Relaxed structures from a DFT study of interstitial Cu in HfO2 (P21/c)

They can include metastable forms and reference structures, such as a clean host or a free molecule. Learned potentials proposed many of the starting structures, and made any amorphous part.

A periodic cell (CuHf48O96, charge +2, net moment 1 μB), relaxed in r2SCAN:
145
Lattice="-4.2421 10.3633 -5.2226 4.2421 10.3633 5.2226 11.0983 -5.1817 -5.2226" pbc="T T T"
Hf 7.696 7.62 -8.926
O 6.149 6.449 -7.896
O 6.656 3.944 -7.691
O 6.678 9.097 -7.726
O 8.498 1.747 -7.027
O 8.482 6.836 -7.019
O 3.347 6.934 -7.003
Hf 0.004 7.958 -6.792
Hf 5.06 2.791 -6.747
Hf 5.064 8.01 -6.745
Hf 7.311 0.216 -6.316
Hf 2.197 5.389 -6.316
Hf 7.303 10.583 -6.301
Hf 7.074 5.407 -6.162
O 8.985 4.355 -6.109
O 3.958 9.551 -6.065
O 9.041 -0.85 -6.044
O 3.939 4.34 -6.03
O -1.147 9.495 -6.045
O 9.019 9.467 -6.035
O 10.839 6.517 -5.358
O 0.662 11.683 -5.373
O 10.895 -3.841 -5.301
O 5.745 1.35 -5.341
O 10.858 1.326 -5.332
O 0.623 6.509 -5.339
O 5.638 6.56 -5.265
O 5.735 11.712 -5.334
O 10.849 11.695 -5.326
O 1.217 8.985 -5.179
O 6.194 3.862 -5.072
O 6.232 9.036 -5.106
O 8.043 0.863 -4.411
O 2.898 5.994 -4.38
O 8.003 6.05 -4.399
O 2.917 11.205 -4.414
O 8.047 11.222 -4.41
Hf -0.218 10.138 -4.283
O -2.129 11.191 -4.335
Hf 9.757 -0.203 -4.138
Hf 4.605 4.953 -4.07
Hf 9.771 5 -4.138
Hf 9.762 10.136 -4.134
Hf 4.659 10.156 -4.128
Hf 9.759 15.329 -4.123
Hf 6.879 2.38 -3.699
Hf 11.991 2.374 -3.696
Hf 1.792 7.535 -3.699
Hf 6.852 7.587 -3.653
Hf 11.994 7.562 -3.702
Hf 6.865 12.738 -3.706
Hf 11.956 12.71 -3.702
Hf 1.796 12.754 -3.697
O 8.611 3.467 -3.47
O 8.605 -1.729 -3.432
O 3.466 3.426 -3.405
O 3.508 8.611 -3.442
O 8.592 8.632 -3.418
O -1.626 8.71 -3.425
O -1.643 13.798 -3.417
O 3.503 13.811 -3.428
O 8.604 13.804 -3.43
O 0.199 11.601 -2.753
O 5.313 1.261 -2.737
O 10.417 1.255 -2.724
O 0.178 6.448 -2.719
O 5.288 6.428 -2.687
O 10.41 6.441 -2.737
O 5.295 11.618 -2.719
O 10.418 11.621 -2.726
O 5.308 16.799 -2.737
Cu -2.12 10.364 -2.61
O 5.81 -1.246 -2.535
O 0.681 3.927 -2.498
O 5.785 3.92 -2.485
O 10.918 3.94 -2.519
O 0.707 9.096 -2.549
O 5.79 9.11 -2.485
O 10.91 9.112 -2.51
O 0.68 14.287 -2.496
O 5.802 14.29 -2.503
O 2.487 1.715 -1.752
O 12.721 1.73 -1.793
O 7.632 1.755 -1.816
O 2.493 6.91 -1.79
O 7.602 6.924 -1.775
O 12.725 6.919 -1.797
O 2.494 12.104 -1.791
O 7.595 12.098 -1.794
O 2.506 17.276 -1.804
Hf -0.893 2.808 -1.526
Hf 4.219 2.802 -1.523
Hf 9.358 2.825 -1.536
Hf -0.84 7.925 -1.518
Hf 4.223 7.982 -1.508
Hf 9.336 7.995 -1.52
Hf -0.858 13.199 -1.519
Hf 4.232 13.171 -1.515
Hf 6.493 0.228 -1.152
Hf 1.327 0.182 -1.084
Hf 1.34 5.385 -1.084
Hf 6.439 5.395 -1.076
Hf 11.561 5.401 -1.091
Hf 1.339 10.58 -1.099
Hf 6.431 10.578 -1.074
Hf 1.336 15.773 -1.088
O 3.055 4.318 -0.81
O 8.173 4.324 -0.827
O 13.296 4.333 -0.81
O 3.043 9.499 -0.817
O 8.167 9.518 -0.822
O 3.051 14.686 -0.812
O 4.859 6.51 -0.093
O 9.989 6.52 -0.119
O 4.853 11.694 -0.099
O 5.353 3.832 0.12
O 0.24 3.856 0.11
O 10.487 3.852 0.1
O 0.202 9.023 0.08
O 5.35 9.025 0.12
O 10.481 9.035 0.094
O 0.249 14.213 0.104
O 5.363 14.196 0.113
O 0.259 19.391 0.136
O 2.057 6.032 0.822
O 7.172 6.027 0.823
O 12.297 6.046 0.818
O 2.044 11.212 0.811
O 7.167 11.221 0.828
O 2.079 16.441 0.813
Hf 3.787 4.966 1.094
Hf 8.909 4.967 1.075
Hf 3.779 10.144 1.092
Hf 8.901 10.15 1.077
Hf 3.795 15.325 1.08
Hf 6.004 7.55 1.521
Hf 11.117 7.563 1.508
Hf 5.982 12.72 1.537
O 2.615 8.626 1.798
O 7.738 8.621 1.776
O 2.619 13.815 1.794
O 4.43 6.433 2.511
O 4.422 11.605 2.52
O 4.93 9.104 2.738
Hf 3.346 7.983 3.703

A periodic cell (CuHf48O96, charge +1), relaxed in r2SCAN:
145
Lattice="-4.2421 10.3633 -5.2226 4.2421 10.3633 5.2226 11.0983 -5.1817 -5.2226" pbc="T T T"
Hf 7.739 7.555 -8.917
O 6.183 6.431 -7.934
O 6.674 3.928 -7.719
O 6.675 9.098 -7.715
O 8.488 1.731 -7.017
O 3.371 6.909 -7.017
O 8.508 6.916 -6.997
Hf 5.094 2.803 -6.748
Hf -0.012 7.993 -6.746
Hf 5.092 7.989 -6.744
Hf 7.315 0.217 -6.31
Hf 2.196 5.397 -6.311
Hf 7.303 5.382 -6.315
Hf 2.191 10.57 -6.314
Hf 7.316 10.576 -6.309
O 9.062 9.513 -6.061
O 9.033 -0.863 -6.039
O 3.923 4.317 -6.04
O 9.037 4.314 -6.014
O -1.187 9.51 -6.036
O 3.923 9.503 -6.039
O 10.849 -3.842 -5.325
O 5.733 1.326 -5.339
O 10.85 1.332 -5.329
O 0.628 6.521 -5.335
O 5.73 6.514 -5.322
O 10.816 6.553 -5.341
O 0.627 11.7 -5.34
O 5.741 11.688 -5.323
O 10.859 11.709 -5.334
O 6.232 3.834 -5.12
O 1.12 9.028 -5.11
O 6.222 9.024 -5.1
Cu 9.249 7.431 -4.572
O 8.036 0.844 -4.405
O 2.927 6.033 -4.4
O -2.18 11.227 -4.398
O 2.931 11.212 -4.406
O 8.069 11.239 -4.425
O 7.971 5.949 -4.327
Hf 9.811 10.193 -4.16
Hf 9.77 -0.219 -4.132
Hf 9.782 4.84 -4.096
Hf 4.646 4.944 -4.14
Hf -0.451 10.152 -4.14
Hf 4.648 10.151 -4.133
Hf 9.773 15.327 -4.134
Hf 6.854 2.356 -3.7
Hf 12.004 2.351 -3.694
Hf 1.762 7.556 -3.702
Hf 12.015 7.579 -3.691
Hf 1.784 12.742 -3.726
Hf 6.88 12.735 -3.695
Hf 12.003 12.749 -3.699
Hf 6.734 7.558 -3.647
O -1.619 13.827 -3.466
O 8.607 -1.738 -3.425
O 3.488 3.433 -3.435
O 8.608 3.385 -3.421
O -1.622 8.644 -3.417
O 3.492 8.621 -3.427
O 8.508 8.717 -3.398
O 3.509 13.8 -3.446
O 8.605 13.813 -3.424
O 10.419 1.24 -2.712
O 5.294 1.25 -2.725
O 0.186 6.441 -2.724
O 5.253 6.422 -2.701
O 10.402 6.408 -2.731
O 0.202 11.637 -2.739
O 5.305 11.611 -2.717
O 10.43 11.625 -2.727
O 5.304 16.799 -2.724
O 0.723 14.326 -2.556
O 5.8 -1.257 -2.503
O 0.682 3.927 -2.499
O 5.802 3.922 -2.514
O 10.91 3.897 -2.489
O 0.684 9.122 -2.497
O 5.771 9.096 -2.482
O 10.878 9.102 -2.511
O 5.802 14.287 -2.499
O 2.489 1.737 -1.791
O 7.598 1.726 -1.784
O 12.734 1.722 -1.802
O 2.473 6.931 -1.782
O 7.594 6.927 -1.797
O 12.714 6.921 -1.797
O 2.49 12.11 -1.799
O 7.615 12.084 -1.797
O 2.504 17.297 -1.8
Hf -0.827 13.222 -1.644
Hf -0.886 2.808 -1.516
Hf 4.222 2.806 -1.529
Hf 9.332 2.779 -1.501
Hf -0.882 7.983 -1.527
Hf 4.189 7.992 -1.5
Hf 9.328 7.995 -1.485
Hf 4.228 13.174 -1.525
Hf 1.327 0.22 -1.082
Hf 1.321 5.393 -1.091
Hf 6.448 5.387 -1.088
Hf 11.555 5.392 -1.084
Hf 1.33 10.591 -1.092
Hf 6.43 10.585 -1.078
Hf 1.349 15.779 -1.098
O 3.064 4.34 -0.84
O 8.178 4.326 -0.83
O 13.28 4.325 -0.818
O 3.04 9.525 -0.821
O 8.151 9.495 -0.807
O 3.071 14.703 -0.832
O 4.871 6.522 -0.11
O 9.977 6.519 -0.112
O 4.857 11.703 -0.107
O 0.247 3.845 0.114
O 5.371 3.845 0.085
O 10.477 3.842 0.115
O 0.254 9.021 0.118
O 5.341 9.034 0.119
O 10.468 9.024 0.109
O 0.31 14.245 0.072
O 5.364 14.209 0.113
O 0.248 19.396 0.114
O 2.07 6.038 0.808
O 7.174 6.034 0.816
O 12.287 6.038 0.812
O 2.04 11.227 0.81
O 7.166 11.22 0.817
O 2.076 16.422 0.807
Hf 3.811 4.993 1.054
Hf 8.907 4.966 1.088
Hf 8.896 10.148 1.089
Hf 3.782 10.156 1.097
Hf 3.797 15.338 1.082
Hf 6.009 7.565 1.523
Hf 11.121 7.554 1.528
Hf 5.995 12.738 1.526
O 2.614 8.636 1.792
O 7.734 8.634 1.793
O 2.621 13.826 1.797
O 4.433 6.452 2.497
O 4.418 11.623 2.505
O 4.925 9.118 2.725
Hf 3.358 7.995 3.695

A periodic cell (CuHf48O96, charge -1), relaxed in r2SCAN:
145
Lattice="-4.2421 10.3633 -5.2226 4.2421 10.3633 5.2226 11.0983 -5.1817 -5.2226" pbc="T T T"
Hf 7.749 7.549 -8.956
O 6.193 6.418 -7.953
O 6.899 9.034 -7.799
O 6.662 3.915 -7.715
O 3.378 6.896 -7.068
O 8.475 1.725 -7.021
O 8.522 6.861 -7.046
Hf 5.104 8.07 -6.84
Hf 5.094 2.801 -6.748
Hf -0.038 7.972 -6.748
Hf 7.237 10.56 -6.369
Hf 7.32 0.21 -6.302
Hf 2.213 5.418 -6.33
Hf 7.302 5.414 -6.319
Hf 2.055 10.537 -6.224
O -1.193 9.504 -6.052
O 9.041 -0.84 -6.05
O 3.928 4.323 -6.045
O 9.024 4.304 -6.02
O 9.016 9.479 -6.042
O 3.643 9.241 -5.792
O 10.884 1.34 -5.362
O 10.835 -3.855 -5.345
O 5.728 1.337 -5.323
O 0.634 6.515 -5.344
O 5.754 6.536 -5.34
O 10.854 6.523 -5.331
O 0.57 11.709 -5.305
O 5.686 11.73 -5.323
O 10.851 11.69 -5.326
O 6.23 3.844 -5.107
O 1.037 9.023 -5.069
O 6.196 9.051 -5.097
O 8.047 0.885 -4.408
O 2.947 6.068 -4.422
O 8.054 6.06 -4.414
O -2.192 11.184 -4.421
O 2.906 11.225 -4.387
O 8.014 11.217 -4.433
Hf 9.737 10.148 -4.156
Hf 9.798 -0.203 -4.085
Hf 4.667 4.985 -4.15
Hf 9.771 4.976 -4.138
Hf -0.496 10.138 -4.098
Hf 4.628 10.112 -4.087
Hf 9.773 15.324 -4.132
Hf 6.855 2.379 -3.701
Hf 12.061 2.392 -3.746
Hf 1.761 7.554 -3.684
Hf 6.859 7.558 -3.715
Hf 11.982 7.571 -3.698
Hf 1.756 12.742 -3.681
Hf 6.874 12.728 -3.709
Hf 11.972 12.725 -3.693
O 8.684 -1.905 -3.593
O -1.562 13.756 -3.469
O 3.493 3.462 -3.435
O 8.584 3.465 -3.409
O -1.644 8.62 -3.414
O 8.579 8.644 -3.422
O 3.49 13.818 -3.425
O 8.609 13.788 -3.437
O 3.439 8.67 -3.309
O 10.567 1.407 -2.791
O 5.285 1.249 -2.71
O 0.193 6.437 -2.74
O 5.292 6.444 -2.721
O 10.405 6.465 -2.731
O 0.204 11.602 -2.707
O 5.294 11.612 -2.712
O 10.401 11.613 -2.721
O 5.284 16.79 -2.728
O 5.782 -1.268 -2.49
O 0.689 3.93 -2.525
O 5.799 3.932 -2.501
O 10.92 3.983 -2.512
O 0.668 9.098 -2.473
O 5.783 9.102 -2.485
O 10.899 9.113 -2.502
O 0.696 14.286 -2.489
O 5.805 14.289 -2.509
Cu 8.737 0.208 -1.812
O 2.494 1.741 -1.796
O 12.761 1.723 -1.797
O 2.498 6.899 -1.789
O 7.605 6.915 -1.802
O 12.717 6.935 -1.785
O 2.508 12.096 -1.783
O 7.607 12.089 -1.8
O 2.491 17.267 -1.796
O 7.56 1.756 -1.733
Hf -0.893 2.83 -1.514
Hf 4.219 2.819 -1.528
Hf 9.377 2.873 -1.537
Hf -0.897 7.984 -1.51
Hf 4.213 7.99 -1.488
Hf 9.334 7.994 -1.53
Hf -0.907 13.17 -1.53
Hf 4.234 13.177 -1.526
Hf 1.323 0.214 -1.094
Hf 1.32 5.384 -1.096
Hf 6.44 5.405 -1.09
Hf 11.568 5.412 -1.096
Hf 1.324 10.583 -1.076
Hf 6.439 10.581 -1.083
Hf 1.317 15.754 -1.08
O 3.07 4.33 -0.829
O 8.173 4.342 -0.821
O 13.291 4.332 -0.828
O 3.041 9.498 -0.774
O 8.159 9.503 -0.81
O 3.053 14.686 -0.818
O 4.875 6.511 -0.102
O 9.979 6.522 -0.12
O 4.871 11.704 -0.109
O 0.283 3.832 0.063
O 5.376 3.841 0.109
O 10.479 3.848 0.096
O 0.245 9.046 0.114
O 5.362 9.031 0.121
O 10.47 9.033 0.117
O 0.24 14.215 0.114
O 5.368 14.211 0.1
O 0.247 19.382 0.119
O 2.091 6.028 0.802
O 7.177 6.041 0.816
O 12.252 5.965 0.822
O 2.061 11.232 0.832
O 7.175 11.222 0.819
O 2.068 16.409 0.813
Hf 3.798 4.949 1.088
Hf 8.905 4.967 1.087
Hf 8.901 10.138 1.094
Hf 3.8 10.166 1.102
Hf 3.793 15.328 1.077
Hf 11.133 7.533 1.505
Hf 5.997 7.552 1.528
Hf 6.008 12.747 1.52
O 7.724 8.624 1.791
O 2.66 8.651 1.812
O 2.616 13.823 1.794
O 4.436 6.427 2.503
O 4.435 11.631 2.5
O 4.946 9.109 2.727
Hf 3.347 7.98 3.709
